Relaxed structures from a DFT study of OH adsorbed on hydroxylated bixbyite In2O3(111), with 3.4 bridging OH per nm²

They can include metastable forms and reference structures, such as a clean host or a free molecule. Learned potentials proposed many of the starting structures, and made any amorphous part.

A slab (H13In48O79, net moment 1 μB), relaxed in r2SCAN+rVV10 with the first 49 atoms held:
140
Lattice="14.3236 0 0 -7.1618 12.4046 0 0 0 28" pbc="T T F"
H 4.276 0.312 5.001
H 11.913 3.546 5
H 5.291 8.563 5
H 0.086 6.326 5.257
H -1.729 9.163 5.256
H 1.632 9.319 5.257
O 4.125 0.157 5.938
O 12.12 3.493 5.937
O 5.232 8.755 5.94
O -0.043 6.332 6.211
O 1.694 9.202 6.211
O -1.659 9.272 6.21
O 3.449 5.996 6.622
O -3.696 6.417 6.621
O 0.241 12.394 6.621
O 8.838 3.029 6.812
O 5.363 3.233 6.812
O 7.277 6.14 6.812
O 10.528 0.131 6.859
O 2.008 3.218 6.858
O 8.942 9.053 6.859
In -1.904 5.331 7.169
In 3.492 8.091 7.17
In -1.595 11.385 7.169
In 3.666 1.933 7.328
In 7.031 1.986 7.265
In 10.812 2.209 7.328
In 9.084 5.096 7.264
In 5.364 5.319 7.264
In 7 8.26 7.328
In -0.003 8.269 7.389
In 1.7 5.216 7.525
In -3.497 8.32 7.525
In 1.79 11.269 7.525
In 0.347 2.245 7.673
In -5.394 10.978 7.673
In 5.04 11.583 7.672
O 1.87 0.644 7.817
O 12.826 1.298 7.816
O 6.782 10.46 7.818
O -0.257 4.351 8.133
O 3.517 10.007 8.134
O -3.268 10.448 8.133
O 5.279 0.783 8.196
O 11.002 4.181 8.196
O 5.197 7.437 8.195
O -1.653 7.294 8.305
O 1.667 7.327 8.305
O -0.021 10.185 8.306
O 7.307 2.243 9.328
O 5.444 4.941 9.326
O 8.711 5.21 9.323
O 10.559 1.843 9.514
O 3.48 2.342 9.523
O 7.448 8.216 9.524
O 1.943 4.88 9.686
O -3.902 8.283 9.695
O 1.953 11.645 9.69
O 0.29 2.021 9.843
O -5.554 11.136 9.85
O 5.261 11.647 9.849
In 2.053 0.872 10.154
In 5.412 1.283 10.207
In 12.539 1.345 10.166
In 10.505 4.053 10.204
In 5.561 7.071 10.205
In 6.89 10.183 10.173
In 0.001 4.137 10.309
In -3.572 10.328 10.325
In 3.572 10.338 10.317
In 8.771 1.209 10.438
In 7.157 4.136 10.367
In 3.816 4.217 10.461
In 1.782 6.925 10.454
In 8.901 6.984 10.46
In -2.061 7.386 10.464
In 0.263 10.489 10.457
O -0.288 6.244 10.763
O 1.882 9.031 10.781
O -1.595 9.535 10.796
O -1.933 3.382 10.947
O 5.19 9.039 10.945
O -3.27 12.388 10.949
O 6.881 0.054 11.146
O 10.828 5.926 11.127
O 3.759 6.426 11.131
O 5.599 3.036 11.376
O 8.888 3.323 11.363
O 6.982 6.027 11.376
O 12.652 0.941 12.311
O 1.626 0.987 12.297
O 7.19 10.481 12.316
O 9.195 0.853 12.426
O 0.268 3.944 12.486
O 3.327 4.069 12.462
O 9.003 7.479 12.455
O -3.853 10.212 12.511
O 3.607 10.658 12.502
O 1.483 6.979 12.804
O -1.872 7.584 12.762
O 0.379 10.233 12.845
In -0.355 6.024 12.948
In 2.107 9.079 12.956
In -1.745 9.656 12.997
In -1.69 3.055 13.111
In 5.364 9.402 13.108
In -3.752 12.347 13.093
In 7.154 12.398 13.215
In 7.437 0.038 13.301
In 3.502 6.047 13.327
In 10.646 6.352 13.339
In 8.992 2.973 13.439
In 5.239 3.151 13.446
In 10.87 0.178 13.464
In 1.889 2.94 13.465
In 7.28 6.286 13.452
In 8.768 9.278 13.483
O -1.751 11.777 13.66
O -2.009 5.044 13.777
O 3.783 8.133 13.774
O 7.086 2.122 13.876
O 8.957 5.047 13.873
O 5.47 5.22 13.891
O 3.665 1.83 14.031
O 6.904 8.296 14.032
O 10.902 2.266 14.052
O 0.033 1.938 14.403
O -5.495 11.415 14.399
O 5.47 11.461 14.41
O 2.177 4.783 14.698
O -4.236 8.024 14.731
O 1.956 11.953 14.73
O -2.114 9.979 15.089
H -3.538 8.481 15.219
H -5.381 11.52 15.35
H -0.106 1.951 15.356
H 5.531 11.338 15.363
H 2.357 4.753 15.642
H -1.347 10.308 15.572
H 1.896 12.305 15.623

A slab (H13In48O79, net moment 1 μB), relaxed in r2SCAN+rVV10 with the first 49 atoms held:
140
Lattice="14.3236 0 0 -7.1618 12.4046 0 0 0 28" pbc="T T F"
H 4.276 0.312 5.001
H 11.913 3.546 5
H 5.291 8.563 5
H 0.086 6.326 5.257
H -1.729 9.163 5.256
H 1.632 9.319 5.257
O 4.125 0.157 5.938
O 12.12 3.493 5.937
O 5.232 8.755 5.94
O -0.043 6.332 6.211
O 1.694 9.202 6.211
O -1.659 9.272 6.21
O 3.449 5.996 6.622
O -3.696 6.417 6.621
O 0.241 12.394 6.621
O 8.838 3.029 6.812
O 5.363 3.233 6.812
O 7.277 6.14 6.812
O 10.528 0.131 6.859
O 2.008 3.218 6.858
O 8.942 9.053 6.859
In -1.904 5.331 7.169
In 3.492 8.091 7.17
In -1.595 11.385 7.169
In 3.666 1.933 7.328
In 7.031 1.986 7.265
In 10.812 2.209 7.328
In 9.084 5.096 7.264
In 5.364 5.319 7.264
In 7 8.26 7.328
In -0.003 8.269 7.389
In 1.7 5.216 7.525
In -3.497 8.32 7.525
In 1.79 11.269 7.525
In 0.347 2.245 7.673
In -5.394 10.978 7.673
In 5.04 11.583 7.672
O 1.87 0.644 7.817
O 12.826 1.298 7.816
O 6.782 10.46 7.818
O -0.257 4.351 8.133
O 3.517 10.007 8.134
O -3.268 10.448 8.133
O 5.279 0.783 8.196
O 11.002 4.181 8.196
O 5.197 7.437 8.195
O -1.653 7.294 8.305
O 1.667 7.327 8.305
O -0.021 10.185 8.306
O 7.306 2.256 9.322
O 5.439 4.944 9.325
O 8.709 5.21 9.322
O 10.555 1.842 9.519
O 3.478 2.344 9.524
O 7.446 8.217 9.52
O 1.943 4.882 9.687
O -3.902 8.283 9.694
O 1.958 11.645 9.69
O 0.292 2.021 9.846
O 5.264 11.647 9.848
O -5.551 11.133 9.851
In 2.055 0.868 10.157
In 5.411 1.29 10.204
In 12.539 1.343 10.165
In 10.498 4.051 10.203
In 5.557 7.072 10.205
In 6.893 10.183 10.176
In 0.001 4.14 10.306
In -3.567 10.324 10.338
In 3.574 10.336 10.313
In 8.76 1.206 10.441
In 7.153 4.139 10.363
In 3.813 4.219 10.462
In 1.782 6.93 10.455
In 8.897 6.986 10.454
In -2.063 7.386 10.461
In 0.262 10.492 10.468
O -0.287 6.243 10.762
O 1.893 9.028 10.777
O -1.597 9.534 10.831
O -1.934 3.385 10.939
O 5.192 9.037 10.945
O -3.266 12.385 10.938
O 6.892 0.074 11.118
O 10.815 5.925 11.127
O 3.758 6.422 11.136
O 5.591 3.046 11.375
O 8.881 3.32 11.36
O 6.975 6.026 11.373
O 12.655 0.945 12.313
O 1.644 0.985 12.305
O 7.189 10.482 12.316
O 9.16 0.865 12.45
O 8.982 7.484 12.448
O 0.26 3.946 12.487
O 3.316 4.077 12.465
O -3.853 10.21 12.523
O 3.615 10.671 12.489
O -1.89 7.58 12.719
O 1.48 6.994 12.803
O 0.385 10.257 12.784
In -0.35 6.036 12.949
In 2.101 9.104 12.961
In -1.689 3.059 13.097
In 5.364 9.413 13.107
In -1.733 9.665 13.069
In -3.701 12.347 13.088
In 7.163 12.397 13.214
In 7.366 0.036 13.305
In 3.488 6.064 13.333
In 10.624 6.362 13.34
In 8.967 2.97 13.435
In 5.236 3.175 13.447
In 7.265 6.299 13.447
In 10.855 0.177 13.463
In 1.883 2.937 13.464
In 8.775 9.278 13.499
O -1.764 11.741 13.736
O -2.017 5.062 13.758
O 3.776 8.15 13.771
O 7.063 2.137 13.88
O 8.939 5.047 13.858
O 5.455 5.24 13.891
O 3.677 1.844 14.022
O 10.893 2.28 14.02
O 6.901 8.306 14.039
O 0.035 1.943 14.402
O -5.499 11.415 14.408
O 5.466 11.472 14.409
O 2.164 4.786 14.688
O -4.23 8.009 14.73
O 1.946 11.934 14.69
H -3.438 8.451 15.097
O -1.801 9.294 15.123
H -0.099 1.956 15.355
H 5.528 11.342 15.361
H -5.426 11.525 15.362
H 2.285 4.789 15.641
H -1.705 10.143 15.571
H 1.884 12.091 15.636

A slab (H13In48O79, net moment 1 μB), relaxed in r2SCAN+rVV10 with the first 49 atoms held:
140
Lattice="14.3236 0 0 -7.1618 12.4046 0 0 0 28" pbc="T T F"
H 4.276 0.312 5.001
H 11.913 3.546 5
H 5.291 8.563 5
H 0.086 6.326 5.257
H -1.729 9.163 5.256
H 1.632 9.319 5.257
O 4.125 0.157 5.938
O 12.12 3.493 5.937
O 5.232 8.755 5.94
O -0.043 6.332 6.211
O 1.694 9.202 6.211
O -1.659 9.272 6.21
O 3.449 5.996 6.622
O -3.696 6.417 6.621
O 0.241 12.394 6.621
O 8.838 3.029 6.812
O 5.363 3.233 6.812
O 7.277 6.14 6.812
O 10.528 0.131 6.859
O 2.008 3.218 6.858
O 8.942 9.053 6.859
In -1.904 5.331 7.169
In 3.492 8.091 7.17
In -1.595 11.385 7.169
In 3.666 1.933 7.328
In 7.031 1.986 7.265
In 10.812 2.209 7.328
In 9.084 5.096 7.264
In 5.364 5.319 7.264
In 7 8.26 7.328
In -0.003 8.269 7.389
In 1.7 5.216 7.525
In -3.497 8.32 7.525
In 1.79 11.269 7.525
In 0.347 2.245 7.673
In -5.394 10.978 7.673
In 5.04 11.583 7.672
O 1.87 0.644 7.817
O 12.826 1.298 7.816
O 6.782 10.46 7.818
O -0.257 4.351 8.133
O 3.517 10.007 8.134
O -3.268 10.448 8.133
O 5.279 0.783 8.196
O 11.002 4.181 8.196
O 5.197 7.437 8.195
O -1.653 7.294 8.305
O 1.667 7.327 8.305
O -0.021 10.185 8.306
O 7.316 2.248 9.325
O 5.461 4.942 9.322
O 8.722 5.215 9.326
O 10.552 1.845 9.52
O 3.48 2.338 9.521
O 7.452 8.217 9.522
O 1.939 4.883 9.689
O -3.908 8.276 9.687
O 1.96 11.639 9.693
O 0.29 2.019 9.848
O -5.56 11.139 9.845
O 5.25 11.645 9.85
In 2.052 0.87 10.17
In 5.416 1.283 10.206
In 12.531 1.34 10.175
In 10.503 4.051 10.206
In 5.57 7.072 10.203
In 6.883 10.19 10.155
In 0 4.138 10.312
In -3.582 10.332 10.303
In 3.558 10.325 10.342
In 7.165 4.136 10.367
In 3.821 4.215 10.442
In 8.764 1.2 10.454
In 1.792 6.933 10.47
In 8.904 6.988 10.46
In -2.054 7.394 10.454
In 0.273 10.483 10.462
O -0.294 6.248 10.776
O 1.894 9.017 10.835
O -1.615 9.528 10.755
O -1.935 3.387 10.945
O 5.2 9.043 10.927
O -3.265 12.384 10.943
O 6.882 0.064 11.127
O 10.841 5.936 11.138
O 3.778 6.39 11.112
O 5.595 3.045 11.363
O 8.889 3.344 11.375
O 7.002 6.037 11.375
O 12.645 0.934 12.315
O 1.65 0.97 12.314
O 7.194 10.482 12.305
O 9.151 0.875 12.446
O 3.325 4.041 12.446
O 0.268 3.935 12.487
O 9.035 7.49 12.463
O -3.881 10.204 12.48
O 3.598 10.635 12.53
O 0.335 10.259 12.72
O 1.521 6.943 12.783
O -1.846 7.63 12.807
In -1.774 9.699 12.934
In -0.33 6.028 12.958
In -1.691 3.05 13.108
In 2.081 9.065 13.096
In 5.386 9.426 13.081
In -3.672 12.34 13.105
In 7.154 12.402 13.216
In 7.353 0.023 13.344
In 3.514 6.007 13.316
In -3.656 6.35 13.336
In 5.247 3.149 13.44
In 7.288 6.272 13.45
In 10.812 0.167 13.498
In 1.886 2.917 13.466
In 8.982 2.959 13.451
In 8.767 9.301 13.465
O 3.897 8.057 13.658
O -1.993 5.059 13.771
O -1.781 11.62 13.772
O 7.063 2.134 13.86
O 8.973 5.057 13.891
O 5.485 5.207 13.883
O 3.684 1.834 14.027
O 10.903 2.275 14.036
O 6.934 8.292 14.026
O 0.037 1.934 14.408
O -5.492 11.4 14.402
O 5.474 11.457 14.405
O 2.199 4.754 14.685
O -4.094 8.136 14.694
O 1.895 12.079 14.74
O 1.668 9.366 15.131
H 1.878 11.165 15.099
H 0.725 9.363 15.325
H -0.107 1.942 15.36
H 5.523 11.326 15.358
H -5.417 11.51 15.356
H 2.33 4.762 15.636
H -4.205 8.001 15.639

A slab (H13In48O79, net moment 1 μB), relaxed in r2SCAN+rVV10 with the first 49 atoms held:
140
Lattice="14.3236 0 0 -7.1618 12.4046 0 0 0 28" pbc="T T F"
H 4.276 0.312 5.001
H 11.913 3.546 5
H 5.291 8.563 5
H 0.086 6.326 5.257
H -1.729 9.163 5.256
H 1.632 9.319 5.257
O 4.125 0.157 5.938
O 12.12 3.493 5.937
O 5.232 8.755 5.94
O -0.043 6.332 6.211
O 1.694 9.202 6.211
O -1.659 9.272 6.21
O 3.449 5.996 6.622
O -3.696 6.417 6.621
O 0.241 12.394 6.621
O 8.838 3.029 6.812
O 5.363 3.233 6.812
O 7.277 6.14 6.812
O 10.528 0.131 6.859
O 2.008 3.218 6.858
O 8.942 9.053 6.859
In -1.904 5.331 7.169
In 3.492 8.091 7.17
In -1.595 11.385 7.169
In 3.666 1.933 7.328
In 7.031 1.986 7.265
In 10.812 2.209 7.328
In 9.084 5.096 7.264
In 5.364 5.319 7.264
In 7 8.26 7.328
In -0.003 8.269 7.389
In 1.7 5.216 7.525
In -3.497 8.32 7.525
In 1.79 11.269 7.525
In 0.347 2.245 7.673
In -5.394 10.978 7.673
In 5.04 11.583 7.672
O 1.87 0.644 7.817
O 12.826 1.298 7.816
O 6.782 10.46 7.818
O -0.257 4.351 8.133
O 3.517 10.007 8.134
O -3.268 10.448 8.133
O 5.279 0.783 8.196
O 11.002 4.181 8.196
O 5.197 7.437 8.195
O -1.653 7.294 8.305
O 1.667 7.327 8.305
O -0.021 10.185 8.306
O 7.311 2.231 9.334
O 5.436 4.944 9.326
O 8.717 5.208 9.33
O 10.546 1.854 9.52
O 3.486 2.333 9.532
O 7.445 8.211 9.517
O 1.941 4.877 9.682
O -3.904 8.277 9.693
O 1.953 11.651 9.698
O 0.296 2.021 9.841
O -5.548 11.141 9.839
O 5.255 11.644 9.844
In 12.537 1.346 10.147
In 2.062 0.866 10.182
In 5.424 1.28 10.216
In 10.496 4.059 10.203
In 5.547 7.086 10.217
In 6.886 10.176 10.172
In 0.004 4.136 10.298
In 7.144 4.141 10.35
In -3.582 10.333 10.318
In 3.574 10.312 10.306
In 8.784 1.21 10.467
In 3.81 4.212 10.467
In 1.776 6.915 10.451
In 8.892 6.994 10.466
In -2.06 7.39 10.453
In 0.275 10.485 10.468
O -0.302 6.244 10.768
O 1.865 9.009 10.758
O -1.599 9.536 10.782
O -1.935 3.403 10.914
O 5.189 9.041 10.974
O -3.232 12.378 10.97
O 10.828 5.933 11.135
O 3.752 6.41 11.132
O 6.958 0.091 11.209
O 5.601 3.04 11.379
O 8.866 3.319 11.368
O 6.985 6.032 11.371
O 1.631 0.954 12.306
O 12.613 0.985 12.272
O 7.228 10.447 12.266
O 3.51 10.632 12.443
O 9.242 0.896 12.517
O 0.269 3.944 12.469
O 3.303 4.051 12.466
O 9.01 7.487 12.468
O -3.874 10.182 12.49
O 1.474 6.96 12.802
O -1.861 7.598 12.809
O 0.354 10.196 12.817
In -0.36 6.004 12.947
In 2.095 9.054 12.942
In -1.784 9.672 12.966
In -1.662 3.026 13.054
In -3.714 12.316 13.149
In 5.357 9.486 13.189
In 7.105 12.359 13.199
In 3.487 6.045 13.332
In 10.635 6.349 13.322
In 8.833 3.021 13.442
In 5.182 3.156 13.443
In 7.245 6.319 13.446
In 0.151 12.379 13.394
In 10.921 0.032 13.521
In 1.864 2.899 13.476
In 8.738 9.305 13.476
O -2.043 5 13.746
O 3.781 8.132 13.766
O -1.8 11.595 13.796
O 7.012 2.088 13.887
O 10.767 2.242 13.94
O 8.92 5.067 13.904
O 5.457 5.217 13.883
O 3.656 1.821 14.049
O 6.906 8.303 14.057
O 5.461 11.425 14.302
O -0.026 1.945 14.358
O -5.5 11.391 14.379
O 2.159 4.766 14.686
O -4.093 8.11 14.685
O 1.898 11.919 14.69
H -0.134 1.705 15.292
H -5.694 11.554 15.316
H 2.29 4.747 15.638
H -4.188 7.988 15.633
H 1.831 11.889 15.648
H 6.219 11.84 15.73
O 6.878 12.27 16.35
H 6.607 12.035 17.24
